Relaxed surfaces of Mg2Al2Te2S3 (P-3m1)

Miller indices refer to the conventional cell with roughly a = 4.0 Å, c = 16.7 Å. A slab's termination, or an adsorbate's site, needn't be the most stable one. Unless it was free, the lattice is the bulk crystal's, which may come from another functional.

A (0001) slab (2 Al, 2 Mg, 3 S and 2 Te atoms), relaxed in r2SCAN+rVV10:
9
Lattice="3.9391 0 0 -1.9695 3.4114 0 0 0 26.7488" pbc="T T F"
Te 1.97 1.137 7.162
Al 0 2.274 8.465
S 0 2.274 10.634
Mg 1.97 1.137 11.904
S 0 0 13.374
Mg 0 2.274 14.845
S 1.97 1.137 16.114
Al 1.97 1.137 18.283
Te 0 2.274 19.587
